Relaxed surfaces of V2AlO4 (Imma)

Miller indices refer to the conventional cell with roughly a = 5.8 Å, b = 11.8 Å, c = 8.2 Å. A slab's termination, or an adsorbate's site, needn't be the most stable one. Unless it was free, the lattice is the bulk crystal's, which may come from another functional.

A (013) slab (32 Al, 128 O and 64 V atoms), relaxed in r2SCAN with the first 92 atoms held:
224
Lattice="5.7903 0 0 0 35.9956 0 0 0 25.296" pbc="T T F"
V 2.895 3.925 10.698
V 0 21.923 10.698
O 1.472 2.399 10.88
O 4.318 2.399 10.88
V 1.448 11.395 10.874
V 4.343 11.395 10.874
O 1.423 20.396 10.88
O 4.367 20.396 10.88
V 1.448 29.393 10.874
V 4.343 29.393 10.874
O 2.895 9.913 11.044
O 0 27.911 11.044
V 2.895 0.948 11.229
Al 0 5.501 11.196
Al 2.895 14.451 11.25
V 0 18.946 11.229
Al 2.895 23.499 11.196
Al 0 32.448 11.25
O 0 9.997 11.395
O 2.895 27.995 11.395
V 1.448 8.532 11.561
V 4.343 8.532 11.561
O 1.469 17.579 11.555
O 4.322 17.579 11.555
V 1.448 26.53 11.561
V 4.343 26.53 11.561
O 1.426 35.577 11.555
O 4.364 35.577 11.555
V 0 16.163 11.698
V 2.895 34.161 11.698
Al 0 2.602 11.875
O 0 7.127 11.905
O 2.895 7.124 11.891
Al 2.895 20.6 11.875
O 0 25.121 11.891
O 2.895 25.125 11.905
O 1.423 14.721 12.229
O 4.367 14.721 12.229
O 1.472 32.718 12.229
O 4.318 32.718 12.229
O 0 4.268 12.429
O 2.895 22.265 12.429
V 0 13.269 12.575
V 2.895 31.267 12.575
O 2.895 4.338 12.721
O 0 22.335 12.721
O 1.469 11.903 12.904
O 4.322 11.903 12.904
O 1.426 29.901 12.904
O 4.364 29.901 12.904
O 0 1.462 13.249
O 2.895 19.46 13.249
O 2.895 1.465 13.262
Al 2.895 5.996 13.261
O 0 19.463 13.262
Al 0 23.994 13.261
V 0 10.577 13.419
V 2.895 28.575 13.419
V 1.448 0.049 13.595
V 4.343 0.049 13.595
O 1.423 9.05 13.6
O 4.367 9.05 13.6
V 1.448 18.047 13.595
V 4.343 18.047 13.595
O 1.472 27.048 13.6
O 4.318 27.048 13.6
O 0 16.565 13.765
O 2.895 34.562 13.765
V 0 7.6 13.95
Al 2.895 12.153 13.916
V 2.895 25.598 13.95
Al 0 30.151 13.916
Al 2.895 3.104 13.97
Al 0 21.102 13.97
O 2.895 16.649 14.115
O 0 34.647 14.115
O 1.469 6.233 14.276
O 4.322 6.233 14.276
V 1.448 15.184 14.281
V 4.343 15.184 14.281
O 1.426 24.231 14.276
O 4.364 24.231 14.276
V 1.448 33.182 14.281
V 4.343 33.182 14.281
V 0 4.817 14.419
V 2.895 22.815 14.419
Al 2.895 9.253 14.595
O 0 13.775 14.612
O 2.895 13.778 14.625
Al 0 27.251 14.595
O 0 31.776 14.625
O 2.895 31.773 14.612
O 0 9.016 7.313
O 2.895 27.013 7.313
O 1.487 16.49 7.575
O 4.303 16.49 7.575
O 1.408 34.487 7.575
O 4.382 34.487 7.575
O 0 6.061 7.85
O 2.895 24.059 7.85
O 2.895 5.867 7.913
O 0 23.864 7.913
V 2.895 15.557 8.045
V 0 33.555 8.045
O 0 3.236 8.22
Al 0 10.46 8.153
O 2.895 21.234 8.22
Al 2.895 28.457 8.153
V 1.393 4.733 8.266
V 4.397 4.733 8.266
O 1.545 13.845 8.257
O 4.245 13.845 8.257
V 1.502 22.731 8.266
V 4.289 22.731 8.266
O 1.35 31.843 8.258
O 4.44 31.843 8.258
Al 0 16.857 8.444
Al 2.895 34.854 8.444
Al 0 7.699 8.45
Al 2.895 25.697 8.45
V 2.895 12.572 8.589
V 0 30.57 8.589
O 2.895 3.277 8.654
O 1.494 11.048 8.749
O 4.296 11.048 8.749
O 0 21.275 8.654
O 1.401 29.045 8.75
O 4.389 29.045 8.75
V 1.354 1.898 8.912
V 4.437 1.898 8.912
V 1.542 19.896 8.912
V 4.249 19.896 8.912
V 2.895 9.473 9.022
V 0 27.47 9.022
O 2.895 0.531 9.103
Al 0 14.009 9.147
O 0 18.529 9.103
Al 2.895 32.007 9.147
O 0 0.524 9.241
O 2.895 18.522 9.241
O 1.45 8.032 9.494
O 4.341 8.032 9.494
O 1.446 26.03 9.494
O 4.345 26.03 9.494
O 0 15.665 9.747
O 2.895 33.663 9.747
V 2.895 6.611 9.837
V 0 24.609 9.837
O 2.895 15.701 9.988
O 0 33.699 9.988
O 1.424 5.233 10.205
O 4.366 5.233 10.205
O 1.471 23.231 10.205
O 4.319 23.231 10.205
O 0 12.823 10.517
Al 2.895 17.38 10.542
O 2.895 30.821 10.517
Al 0 35.377 10.542
O 2.895 12.813 10.566
O 0 30.811 10.567
O 1.424 3.395 14.937
O 4.367 3.395 14.937
O 1.471 21.393 14.937
O 4.319 21.393 14.937
O 2.895 10.914 15.153
O 0 28.912 15.153
V 0 1.939 15.32
V 2.895 19.937 15.32
O 0 10.961 15.449
O 2.895 28.959 15.449
O 1.486 0.586 15.661
O 4.305 0.586 15.661
O 1.409 18.584 15.661
O 4.381 18.584 15.661
O 2.895 8.057 15.91
O 0 26.055 15.91
O 0 8.016 16.032
Al 0 12.628 16.02
O 2.895 26.013 16.032
Al 2.895 30.625 16.02
V 2.895 17.268 16.067
V 0 35.265 16.067
V 1.515 6.577 16.288
V 4.275 6.577 16.288
V 1.38 24.575 16.288
V 4.41 24.575 16.288
O 1.527 15.671 16.367
O 4.264 15.671 16.367
O 1.369 33.669 16.367
O 4.422 33.669 16.367
O 0 5.23 16.54
O 2.895 23.228 16.54
V 2.895 14.106 16.589
V 0 32.104 16.589
Al 0 9.697 16.683
Al 2.895 27.695 16.683
Al 2.895 0.881 16.756
Al 0 18.879 16.756
V 1.498 3.768 16.929
V 4.292 3.768 16.929
O 2.895 5.264 16.894
V 1.397 21.766 16.929
V 4.393 21.766 16.929
O 0 23.262 16.895
O 1.461 12.861 16.989
O 4.329 12.861 16.989
Al 0 16.15 16.986
O 1.434 30.859 16.989
O 4.356 30.859 16.989
Al 2.895 34.147 16.986
V 2.895 11.456 17.105
V 0 29.454 17.105
O 0 2.599 17.257
O 2.895 20.597 17.257
O 2.895 2.485 17.395
O 0 20.483 17.395
O 1.473 9.945 17.631
O 4.318 9.945 17.631
O 1.422 27.943 17.631
O 4.368 27.943 17.631
V 2.895 8.761 17.772
V 0 26.759 17.772
O 0 17.563 17.878
O 2.895 35.561 17.878

A (120) slab (24 Al, 96 O and 48 V atoms, net moment 1.8 μB), relaxed in r2SCAN with the first 60 atoms held:
168
Lattice="8.3926 0 0 0 16.4392 0 0 0 26.932" pbc="T T F"
Al 5.217 3.191 11.433
Al 1.036 7.258 11.39
Al 3.176 11.411 11.433
Al 7.356 15.477 11.39
V 4.382 0.044 12.388
O 6.445 0.094 12.437
O 8.387 2.164 12.418
O 2.091 4.214 12.447
O 6.288 4.205 12.439
O 4.202 6.228 12.437
V 6.294 6.257 12.436
O 8.387 6.258 12.407
O 1.948 8.313 12.437
V 4.011 8.263 12.388
O 0.006 10.384 12.418
O 2.105 12.425 12.439
O 6.301 12.433 12.447
O 4.19 14.447 12.437
O 0.006 14.477 12.407
V 2.098 14.477 12.436
O 2.279 0.109 12.452
O 4.202 2.13 12.453
V 2.098 2.167 12.456
V 8.385 4.226 12.459
O 6.114 8.328 12.452
O 4.191 10.349 12.453
V 6.294 10.387 12.456
V 0.007 12.445 12.459
Al 3.16 5.218 13.445
Al 5.233 13.438 13.445
Al 7.372 1.152 13.487
Al 1.021 9.371 13.487
V 0.185 6.224 14.443
V 8.207 14.443 14.443
V 2.098 0.128 14.511
O 4.202 0.125 14.473
O 8.387 0.09 14.508
O 2.105 2.174 14.502
V 4.204 2.186 14.514
O 6.301 2.166 14.494
O 4.202 4.218 14.462
V 6.294 4.218 14.491
O 8.387 4.188 14.492
O 2.248 6.274 14.492
O 6.475 6.289 14.507
O 0.006 8.31 14.508
O 4.191 8.345 14.473
V 6.294 8.347 14.511
O 2.091 10.385 14.494
V 4.189 10.406 14.514
O 6.287 10.394 14.502
O 0.006 12.408 14.492
V 2.098 12.438 14.491
O 4.19 12.438 14.462
O 1.918 14.508 14.507
O 6.144 14.493 14.492
Al 1.036 3.179 15.499
Al 3.176 7.332 15.542
Al 7.356 11.398 15.499
Al 5.217 15.551 15.542
Al 7.348 3.08 7.087
O 2.137 13.082 8.045
O 6.427 4.222 8.239
O 1.984 0.02 8.27
O 8.369 2.12 8.298
O 4.153 2.196 8.291
O 8.264 10.289 8.34
O 4.241 10.389 8.281
O 5.967 12.421 8.333
Al 2.589 14.821 8.308
O 6.25 0.007 8.358
V 8.248 0.08 8.438
V 2.129 2.152 8.389
O 2.33 4.174 8.427
V 4.427 4.156 8.416
O 4.064 6.045 8.397
V 2.138 6.247 8.449
O 0.144 6.289 8.397
O 2.093 8.193 8.373
O 6.396 8.477 8.45
V 6.331 10.343 8.415
V 3.975 12.276 8.421
O 4.261 14.415 8.362
O 8.287 14.513 8.382
V 0.046 8.321 8.457
V 6.274 14.476 8.469
Al 5.174 1.101 9.231
Al 3.193 9.293 9.208
Al 7.406 5.263 9.303
Al 0.852 13.344 9.258
O 2.278 10.444 10.248
O 2.082 14.506 10.16
O 4.159 0.099 10.338
O 6.102 2.145 10.331
V 8.152 2.122 10.311
O 4.192 8.314 10.331
V 0.199 10.296 10.305
O 8.381 0.087 10.406
V 2.06 0.153 10.412
O 1.87 2.158 10.394
V 2.082 4.18 10.431
O 4.183 4.217 10.416
O 8.364 4.175 10.388
O 2.116 6.217 10.436
O 6.31 6.235 10.355
V 4.216 6.284 10.391
V 6.281 8.253 10.371
O 8.376 8.278 10.413
O 6.475 10.362 10.419
O 8.388 12.348 10.377
V 6.275 12.421 10.379
O 4.189 12.453 10.404
V 4.24 14.505 10.446
O 6.286 14.46 10.443
O 6.313 0.133 16.493
O 2.113 0.16 16.541
V 6.258 2.168 16.546
O 8.358 2.153 16.486
V 4.009 4.175 16.527
O 6.123 4.239 16.511
O 4.214 6.261 16.503
O 2.099 8.395 16.506
O 0.037 10.382 16.479
V 2.145 10.457 16.503
V 4.39 12.384 16.503
O 0.001 14.541 16.522
O 4.198 14.479 16.524
V 2.112 14.577 16.549
V 0.008 0.135 16.567
O 4.154 2.16 16.604
O 1.937 4.178 16.627
O 0.024 6.33 16.553
V 6.302 6.322 16.593
O 6.308 8.342 16.599
V 0.01 8.351 16.602
O 4.236 10.357 16.576
O 2.284 12.512 16.554
O 6.462 12.451 16.571
Al 7.379 13.544 17.636
Al 3.204 1.106 17.65
Al 1.032 5.306 17.689
Al 5.22 9.307 17.669
O 4.299 0.032 18.522
V 6.3 0.151 18.466
V 0.137 2.203 18.467
V 6.347 4.174 18.49
O 4.336 4.344 18.47
O 6.159 6.128 18.533
V 4.22 6.247 18.494
O 2.162 6.397 18.533
V 2.087 8.351 18.497
O 0.148 8.532 18.52
O 1.93 10.407 18.548
V 8.26 10.501 18.469
O 4.155 12.535 18.54
V 4.305 14.555 18.509
O 6.243 14.577 18.533
O 8.316 0.114 18.605
O 6.475 2.186 18.597
O 8.367 4.201 18.596
O 4.082 8.273 18.551
V 2.001 12.427 18.559
O 8.39 12.482 18.633
O 2.218 14.62 18.623
O 6.184 10.401 18.685
O 2.021 1.422 18.898
Al 1.488 16.154 19.406
Al 5.229 11.573 19.746

A (211) slab (32 Al, 128 O and 64 V atoms, net moment 0.8 μB), relaxed in r2SCAN with the first 86 atoms held:
224
Lattice="14.3727 0 0 -4.5714 14.8056 0 0 0 25.2182" pbc="T T F"
V 9.39 1.728 10.649
V 7.105 9.13 10.649
V 2.409 4.747 10.939
O 6.005 4.742 10.914
V 9.596 4.747 10.939
V 0.124 12.149 10.939
O 3.72 12.144 10.914
V 7.31 12.149 10.939
O -1.181 4.761 10.959
O -3.467 12.164 10.959
O 1.232 0.373 11.224
O -1.054 7.776 11.224
O 8.243 0.149 11.32
V 11.945 0.238 11.281
Al 2.983 0.265 11.27
Al 6.503 0.267 11.27
O 5.957 7.551 11.32
V 9.659 7.641 11.281
Al 0.698 7.667 11.27
Al 4.217 7.669 11.27
O 1.171 3.186 11.579
V 4.8 3.164 11.611
O 8.357 3.203 11.618
V 11.986 3.164 11.611
O -1.115 10.589 11.579
V 2.514 10.567 11.611
O 6.071 10.606 11.618
V 9.7 10.567 11.611
O 1.232 6.1 11.937
O 8.411 6.089 11.941
V 12.057 6.272 11.863
O -1.053 13.502 11.937
O 6.125 13.492 11.941
V 9.771 13.675 11.863
Al 6.626 6.057 11.955
Al 4.34 13.46 11.955
O 10.735 1.598 12.25
O 8.449 9.001 12.25
O 3.548 1.617 12.295
O 1.263 9.02 12.295
V 0.031 4.517 12.609
O 10.903 4.652 12.552
V -2.255 11.92 12.609
O 8.618 12.054 12.552
O 3.506 4.382 12.666
O 1.221 11.785 12.666
O 5.9 0.042 12.915
O 3.614 7.445 12.915
O 13.086 0.059 12.954
O 10.801 7.462 12.954
V 2.204 2.86 13.313
O 5.97 2.948 13.276
Al 7.743 2.986 13.26
O 13.165 2.958 13.271
V -0.082 10.263 13.313
O 3.684 10.35 13.276
Al 5.458 10.388 13.26
O 10.879 10.361 13.271
O -1.181 5.874 13.579
V 2.409 5.879 13.603
O 6.005 5.893 13.624
V 9.596 5.879 13.603
O -3.467 13.277 13.579
V 0.124 13.282 13.603
O 3.72 13.296 13.624
V 7.31 13.282 13.603
V 4.758 1.371 13.946
Al 10.17 1.397 13.935
Al 13.689 1.399 13.934
O 8.418 1.505 13.889
V 2.473 8.773 13.946
Al 7.884 8.8 13.935
Al 11.404 8.802 13.934
O 6.132 8.908 13.889
O 1.057 1.281 13.984
O -1.229 8.684 13.984
O 8.357 4.319 14.243
O 6.071 11.721 14.243
O 1.171 4.335 14.282
V 4.8 4.296 14.276
V 11.986 4.296 14.276
O -1.115 11.738 14.282
V 2.514 11.699 14.276
V 9.7 11.699 14.276
V 7.156 0.002 14.528
V 4.871 7.404 14.528
O 1.142 9.418 7.484
O 3.35 2.04 7.559
V -2.311 9.895 7.566
O 9.77 5.866 7.749
O 1.175 12.434 7.672
O 7.477 13.24 7.747
O 3.461 5.062 7.754
O 11.016 8.284 7.86
O 6.078 0.578 8.03
O 13.197 0.872 7.986
O 3.789 7.988 8.006
V 2.031 0.623 8.239
Al 7.772 0.614 8.23
O 6.461 6.587 8.167
V -0.088 7.844 8.202
Al 5.473 7.999 8.242
V 0.269 10.894 8.194
O 4.201 14.022 8.151
V 2.457 3.508 8.329
O 12.839 3.655 8.334
V 9.704 3.89 8.328
O 10.817 11.074 8.253
V 7.332 11.276 8.326
O -1.385 6.349 8.424
O 5.905 3.503 8.453
Al 11.211 6.651 8.481
O 3.631 10.905 8.466
O -3.697 13.769 8.459
Al 8.894 14.048 8.504
Al 8.19 6.39 8.604
V 2.536 6.519 8.605
Al 5.924 13.838 8.605
V 0.288 13.869 8.662
V 4.812 1.96 8.807
O 8.445 2.094 8.825
V 2.53 9.39 8.814
O 6.148 9.481 8.833
V 12.212 2.053 8.873
V 9.743 9.418 8.889
O 1.18 2.186 9.005
O -1.055 9.474 8.995
V 4.911 5.006 9.083
V 2.614 12.432 9.096
Al -0.67 4.884 9.223
O 1.147 4.958 9.189
O -1.106 12.327 9.182
Al -2.909 12.379 9.266
O 8.304 4.817 9.4
O 6.002 12.264 9.425
O 3.559 0.381 9.585
O 10.816 0.505 9.568
O 1.332 7.872 9.639
O 8.502 7.857 9.561
O 3.709 3.51 9.889
O 1.402 10.91 9.887
O 10.679 3.228 9.984
V 7.152 3.308 9.976
V 4.87 10.727 9.978
O 8.395 10.659 9.967
O 10.835 6.333 10.219
O 8.532 13.713 10.239
O 3.666 6.299 10.27
O 1.394 13.692 10.29
O 5.89 1.764 10.579
O 13.141 1.82 10.632
Al 0.545 1.873 10.598
O 3.638 9.182 10.588
O 10.856 9.249 10.608
Al -1.741 9.266 10.62
Al -0.532 7.179 14.561
O 1.248 7.191 14.601
O 8.472 7.277 14.62
Al -2.816 14.57 14.564
O -1.038 14.618 14.579
O 6.219 14.697 14.636
O 3.531 2.719 14.907
O 1.247 10.099 14.917
O 8.429 10.166 14.944
O 10.719 2.758 14.954
V 7.279 5.7 15.239
O 3.722 5.783 15.248
V 5.006 13.121 15.243
O 1.417 13.228 15.241
O 10.689 5.562 15.323
O 8.387 12.954 15.329
O 13.084 1.273 15.595
O 10.735 8.625 15.563
O 5.821 1.153 15.683
O 3.567 8.632 15.679
O 6.112 4.198 15.797
O 3.812 11.654 15.821
Al 0.627 4.087 15.974
O -1.164 4.151 16.045
O -3.43 11.546 16.037
Al -1.614 11.572 16.022
V 9.368 4.118 16.061
V 7.081 11.516 16.068
O -1.158 6.98 16.221
O -3.462 14.328 16.177
V 2.38 7.034 16.307
O 5.931 7.017 16.274
O 3.647 14.414 16.277
V 9.529 7.095 16.401
V -0.13 14.384 16.353
V 7.257 14.504 16.416
Al 6.157 2.631 16.628
V 11.857 2.59 16.612
V 9.568 9.995 16.601
Al 3.886 10.095 16.637
Al 3.183 2.388 16.652
O 1.381 2.64 16.719
Al 0.87 9.805 16.667
O -0.9 10.087 16.74
V 0.178 1.031 16.848
O 8.406 5.625 16.845
Al 8.902 1.059 16.937
V 4.779 5.195 16.889
Al 6.612 8.477 16.925
V 2.416 12.603 16.886
O -0.765 12.8 16.919
V 9.638 12.936 16.889
O 6.144 13.034 16.856
O 7.883 2.449 17.044
O 1.33 5.355 16.989
V 11.837 5.556 16.991
V -2.257 8.578 16.96
O 5.608 9.878 17.051
O 3.467 0.778 17.216
O 10.587 1.092 17.206
O 8.294 8.505 17.184
O 1.102 8.186 17.334
O 4.578 3.226 17.426
O 10.856 4.034 17.45
O 2.288 10.615 17.427
O 8.586 11.426 17.419
V 0.113 6.572 17.644
O 8.78 14.484 17.635
O 10.958 7.057 17.693

A (001) slab (16 Al, 64 O and 32 V atoms, net moment 1.4 μB), relaxed in r2SCAN with the first 54 atoms held:
112
Lattice="5.7903 0 0 0 11.6679 0 0 0 31.3755" pbc="T T F"
O 2.895 5.818 11.65
O 0 11.664 11.65
O 0 5.818 11.664
V 1.448 7.265 11.657
V 4.343 7.265 11.657
V 1.448 10.209 11.657
V 4.343 10.209 11.657
O 2.895 11.664 11.663
O 2.895 2.915 11.807
O 0 8.728 11.837
Al 2.895 1.425 12.734
Al 2.895 4.403 12.719
V 0 2.986 13.569
O 1.423 1.459 13.749
O 4.367 1.459 13.749
O 1.469 10.23 13.749
O 4.322 10.23 13.749
V 0 11.635 13.747
O 1.469 4.396 13.761
O 4.322 4.396 13.761
V 0 5.801 13.762
O 1.423 7.293 13.761
O 4.367 7.293 13.761
V 0 8.82 13.94
Al 2.895 7.259 14.775
Al 2.895 10.237 14.791
O 0 2.894 15.673
O 2.895 8.749 15.703
O 2.895 5.83 15.846
O 0 11.652 15.846
V 1.448 1.431 15.853
V 4.343 1.431 15.853
V 1.448 4.375 15.853
V 4.343 4.375 15.853
O 0 5.83 15.86
O 2.895 11.652 15.86
O 2.895 2.894 16.033
O 0 8.749 16.003
Al 0 7.259 16.93
Al 0 10.237 16.915
V 2.895 8.82 17.766
O 1.426 4.396 17.945
O 4.364 4.396 17.945
V 2.895 5.801 17.944
O 1.472 7.293 17.945
O 4.318 7.293 17.945
O 1.472 1.459 17.957
O 4.318 1.459 17.957
O 1.426 10.23 17.957
O 4.364 10.23 17.957
V 2.895 11.635 17.958
V 2.895 2.986 18.136
Al 0 1.425 18.972
Al 0 4.403 18.987
O 0 2.892 7.245
O 0 0.044 7.518
O 2.895 0.248 7.508
O 2.895 5.515 7.506
O 0 5.746 7.55
V 1.387 1.417 7.595
V 4.403 1.417 7.595
O 2.895 2.881 7.628
V 1.385 4.359 7.606
V 4.405 4.359 7.606
O 0 8.73 7.619
Al 0 10.214 8.442
Al 0 7.256 8.471
V 2.895 8.821 9.4
V 2.895 5.794 9.547
O 1.49 7.27 9.541
O 4.3 7.27 9.541
O 1.466 1.482 9.592
O 4.324 1.482 9.592
O 1.426 4.374 9.599
O 4.365 4.374 9.599
O 1.433 10.242 9.552
O 4.357 10.242 9.552
V 2.895 11.632 9.55
V 2.895 2.975 9.754
Al 0 1.419 10.61
Al 0 4.402 10.635
O 2.895 8.729 11.444
O 0 2.909 11.525
O 0 2.918 19.896
O 2.895 8.728 19.908
O 2.895 0.031 20.047
O 0 5.825 20.023
V 1.429 7.269 20.03
V 4.362 7.269 20.03
O 0 11.642 20.01
O 2.895 5.838 20.059
V 1.484 10.235 20.063
V 4.306 10.235 20.063
O 2.895 2.952 20.19
O 0 8.762 20.247
Al 2.895 1.467 21.146
Al 2.895 4.415 21.158
V 0 2.999 21.891
V 0 0.092 22.024
O 1.357 1.492 22.036
O 4.433 1.492 22.036
V 0 5.715 22.027
O 1.418 4.397 22.125
O 4.372 4.397 22.125
O 1.38 7.281 22.18
O 4.41 7.281 22.18
O 1.469 10.327 22.177
O 4.321 10.327 22.177
V 0 8.898 22.279
Al 2.895 7.686 22.881
Al 2.895 10.439 23.298
O 2.895 8.869 24.069

A (112) slab (32 Al, 128 O and 64 V atoms), relaxed in r2SCAN with the first 80 atoms held:
224
Lattice="13.0256 0 0 -5.1479 13.3433 0 0 0 27.3682" pbc="T T F"
V 4.588 1.833 11.649
O 9.799 5.139 11.631
V 8.526 8.505 11.649
O 0.712 11.81 11.631
O 3.264 5.18 11.65
O 7.203 11.852 11.65
V 1.264 5.756 11.885
V 5.203 12.428 11.885
O 2.633 2.222 12.195
O 9.127 2.234 12.166
O 0.04 8.906 12.166
O 6.572 8.894 12.195
Al 6.508 4.498 12.439
O 5.88 6.149 12.434
Al -2.579 11.17 12.439
O -3.207 12.821 12.434
Al 7.795 1.146 12.459
V 0.663 2.832 12.456
O -0.652 6.172 12.467
Al -1.292 7.818 12.459
V 4.602 9.504 12.456
O 3.287 12.843 12.467
V 0.029 0.016 12.868
O -1.283 3.333 12.871
O 5.24 3.337 12.874
V 3.968 6.688 12.868
O -3.847 10.009 12.874
O 2.655 10.005 12.871
O 4.551 0.517 13.29
O 11.086 0.49 13.253
Al 10.462 2.166 13.304
V 3.301 3.849 13.28
Al 9.175 5.537 13.259
O 1.999 7.162 13.253
O 8.49 7.189 13.29
Al 1.376 8.837 13.304
V 7.239 10.521 13.28
Al 0.089 12.209 13.259
O 1.346 4.465 13.546
O 5.285 11.137 13.546
O 7.84 4.439 13.564
O -1.247 11.111 13.564
V 2.551 0.868 13.805
V 6.49 7.539 13.805
O 0.635 1.523 14.089
O 7.167 1.487 14.074
V -0.624 4.848 14.088
O -1.92 8.158 14.074
O 4.574 8.195 14.089
V 3.315 11.52 14.088
V 5.255 2.023 14.51
O 3.953 5.362 14.494
O 10.455 5.358 14.491
V 9.194 8.695 14.51
O 1.368 12.029 14.491
O 7.892 12.034 14.494
O 3.286 2.499 14.894
O 9.777 2.541 14.912
V 2.014 5.866 14.911
O 0.69 9.212 14.912
O 7.225 9.171 14.894
V 5.952 12.537 14.911
V 7.777 3.117 15.148
V -1.31 9.789 15.148
O 6.553 6.266 15.428
O -2.534 12.938 15.428
O 0.059 6.254 15.458
O 3.998 12.926 15.458
V 7.176 0.192 15.719
Al -0.005 1.859 15.701
O -0.633 3.51 15.697
O 5.861 3.532 15.729
Al 5.221 5.179 15.721
V -1.911 6.864 15.719
Al 3.934 8.531 15.701
O -3.226 10.204 15.729
O 3.306 10.182 15.697
Al -3.866 11.85 15.721
O 5.229 0.694 16.133
O 9.168 7.365 16.133
O 9.528 0.923 7.621
O 0.441 7.594 7.621
O 3.116 0.07 7.743
V 1.864 6.227 7.652
O 7.055 6.742 7.743
V 5.803 12.899 7.652
V 8.804 2.922 7.815
V -0.282 9.594 7.815
O 0.297 4.502 7.901
O 4.236 11.174 7.901
O 6.995 3.765 8.071
O -2.092 10.437 8.071
V 1.21 0.603 8.209
V 5.149 7.275 8.209
O 12.327 0.974 8.351
V -1.595 4.327 8.36
O 3.24 7.646 8.351
V 2.343 10.999 8.36
O 5.722 1.148 8.636
O 9.661 7.82 8.636
V 3.835 1.531 8.703
V 7.774 8.203 8.703
O 9.299 4.732 8.832
O 2.742 4.86 8.823
O 0.212 11.404 8.832
O 6.681 11.532 8.823
V 7.241 5.303 9.043
V -1.846 11.975 9.043
O 1.916 2.188 9.126
Al 1.322 3.855 9.146
O 5.855 8.86 9.126
Al 5.26 10.526 9.146
Al 8.95 0.463 9.229
Al -0.137 7.134 9.229
O 8.334 2.07 9.543
O -0.753 8.742 9.543
O -1.36 5.927 9.58
O 5.287 5.892 9.61
O -3.8 12.564 9.61
O 2.579 12.598 9.58
V 6.467 2.584 9.668
V -2.62 9.255 9.668
Al 11.731 1.437 9.955
O 4.548 3.116 10.004
O 11.135 3.113 9.998
V 9.727 6.359 9.988
Al 2.645 8.109 9.955
O 2.048 9.785 9.998
O 8.487 9.787 10.004
V 0.64 13.03 9.988
Al 3.981 4.79 10.058
Al 7.919 11.462 10.058
O 10.383 0.321 10.251
O 3.851 0.376 10.341
O 1.296 6.993 10.251
O 7.79 7.048 10.341
V 9.149 3.588 10.572
V 0.062 10.26 10.572
V 1.925 0.825 10.831
O 0.7 4.127 10.796
O 7.145 4.162 10.807
V 5.864 7.497 10.831
O -1.941 10.834 10.807
O 4.639 10.799 10.796
O -0.032 1.309 11.224
V -1.239 4.638 11.235
O 3.907 7.98 11.224
V 2.699 11.309 11.235
O 6.462 1.244 11.27
O -2.625 7.915 11.27
O 11.785 0.67 16.129
V 10.492 4.091 16.117
O 2.699 7.342 16.129
V 1.405 10.763 16.117
V 9.838 1.186 16.471
Al 2.633 2.895 16.478
O 8.505 4.516 16.523
Al 7.913 6.199 16.523
V 0.751 7.858 16.471
Al 6.572 9.566 16.478
O -0.582 11.188 16.523
Al -1.174 12.871 16.523
O 1.941 4.537 16.575
O 5.88 11.209 16.575
O 7.888 1.826 16.85
O -1.199 8.497 16.85
O 1.292 1.83 16.911
O 5.231 8.502 16.911
V -0.096 4.887 17.099
V 3.843 11.558 17.099
O 4.58 5.485 17.341
O -4.507 12.157 17.341
V 5.898 2.237 17.387
O -1.962 5.588 17.411
V -3.189 8.909 17.387
O 1.977 12.26 17.411
O 10.473 2.753 17.611
O 1.386 9.425 17.611
O 3.93 2.757 17.67
O 7.869 9.428 17.67
V 2.717 6.021 17.784
V 6.656 12.693 17.784
O 0.772 6.478 18.087
O 7.178 6.632 18.102
O 4.711 13.15 18.087
O -1.909 13.304 18.102
V 8.617 3.321 18.23
V -0.47 9.993 18.23
V 1.265 0.392 18.548
V 5.204 7.064 18.548
O 6.598 3.614 18.696
O -2.488 10.286 18.696
O 12.425 0.854 18.88
O 3.339 7.526 18.88
O 5.736 0.945 18.963
Al 11.489 2.34 19.016
O -0.245 3.6 18.983
V 4.576 4.23 18.989
O 9.674 7.617 18.963
Al 2.402 9.011 19.016
O 3.694 10.272 18.984
V 8.514 10.901 18.989
Al 10.451 6.037 19.069
Al 1.365 12.709 19.069
V 4.031 1.627 19.286
O 2.61 4.66 19.318
V 7.97 8.298 19.287
O 6.548 11.331 19.318
Al 1.432 3.41 19.36
O 9.109 4.905 19.403
V 7.172 5.22 19.399
Al 5.371 10.082 19.36
O 0.022 11.576 19.403
V -1.915 11.891 19.399
Al 9.253 0.444 19.6
Al 0.166 7.115 19.6
O 2.083 1.864 19.69
O 6.021 8.536 19.69
O 10.031 1.915 19.969
O 5.427 5.701 19.974
O 0.944 8.587 19.969
O -3.66 12.373 19.974
O -1.215 6.32 20.109
O 2.724 12.992 20.109
